Relaxed point defects in TiW2N3 (P-62c)

Each is one defect in a periodic cell, named by the atoms that it adds and removes. Nearby atoms may have rearranged, and its site needn't be the most stable one. Unless it was free, the lattice is the bulk crystal's, which may come from another functional.

O in place of one N atom (N47OTi16W32), relaxed in r2SCAN:
96
Lattice="4.9458 8.5663 0 4.9458 -8.5663 0 0 0 -11.2076" pbc="T T T"
N 4.129 -4.287 -11.206
O 1.69 0.001 -11.206
N 4.118 1.431 -11.204
N 1.65 2.843 -11.205
N 4.129 7.147 -11.205
Ti 4.953 -5.719 -9.804
W 2.475 -4.28 -9.807
W 4.946 -2.853 -9.807
Ti 2.485 -1.437 -9.792
Ti 7.42 -1.425 -9.806
W 4.943 0.003 -9.803
W 9.86 0.005 -9.784
W 7.42 1.429 -9.806
W 2.496 1.46 -9.778
Ti 4.948 2.861 -9.805
W 2.477 4.288 -9.807
W 4.952 5.719 -9.806
N 4.128 -4.282 -8.404
N 1.651 -2.85 -8.404
N 6.594 -2.851 -8.405
N 4.122 -1.431 -8.403
N 9.06 -1.43 -8.397
N 1.652 0.007 -8.409
N 6.597 0.002 -8.402
N 4.127 1.441 -8.397
N 9.061 1.433 -8.397
N 1.655 2.859 -8.401
N 6.596 2.856 -8.405
N 4.13 4.289 -8.402
W 4.948 -5.707 -7.001
W 2.477 -4.282 -7.003
Ti 4.948 -2.854 -7.004
W 2.475 -1.424 -7.004
W 7.419 -1.424 -7.003
W 0.003 0.003 -7.002
W 4.948 0.002 -7.001
Ti 2.474 1.429 -7
Ti 7.42 1.429 -7.003
W 4.948 2.861 -7.003
W 2.478 4.286 -7.003
Ti 4.948 5.714 -7.004
N 4.122 -7.135 -5.602
N 4.129 -4.283 -5.603
N 1.65 -2.852 -5.604
N 6.595 -2.851 -5.602
N 4.122 -1.43 -5.604
N 1.654 0.001 -5.603
N 6.6 0.001 -5.603
N 4.122 1.433 -5.601
N 1.65 2.855 -5.601
N 6.595 2.854 -5.604
N 4.129 4.285 -5.603
N 4.122 7.138 -5.603
Ti 4.948 -5.711 -4.202
W 2.478 -4.283 -4.203
W 4.948 -2.858 -4.203
Ti 2.474 -1.426 -4.206
Ti 7.42 -1.426 -4.202
W 0.003 0 -4.204
W 4.948 0.001 -4.204
W 2.475 1.427 -4.202
W 7.419 1.427 -4.203
Ti 4.948 2.857 -4.202
W 2.477 4.285 -4.202
W 4.948 5.709 -4.205
N 4.13 -4.286 -2.804
N 1.655 -2.856 -2.805
N 6.596 -2.853 -2.801
N 4.127 -1.438 -2.809
N 9.061 -1.43 -2.809
N 1.652 -0.005 -2.796
N 6.597 0 -2.804
N 4.121 1.433 -2.803
N 9.059 1.433 -2.809
N 1.651 2.853 -2.801
N 6.594 2.854 -2.8
N 4.128 4.285 -2.802
W 4.952 -5.716 -1.4
W 2.477 -4.285 -1.399
Ti 4.948 -2.858 -1.4
W 2.497 -1.458 -1.428
W 7.42 -1.426 -1.4
W 4.943 0 -1.402
W 9.859 -0.002 -1.422
Ti 2.485 1.439 -1.414
Ti 7.419 1.428 -1.4
W 4.946 2.856 -1.398
W 2.475 4.283 -1.399
Ti 4.953 5.722 -1.402
N 4.129 -7.144 0
N 6.595 -2.851 0.001
N 1.65 -2.84 0
N 4.118 -1.428 -0.002
N 6.595 0.001 0.001
N 6.595 2.854 0.001
N 4.129 4.29 0
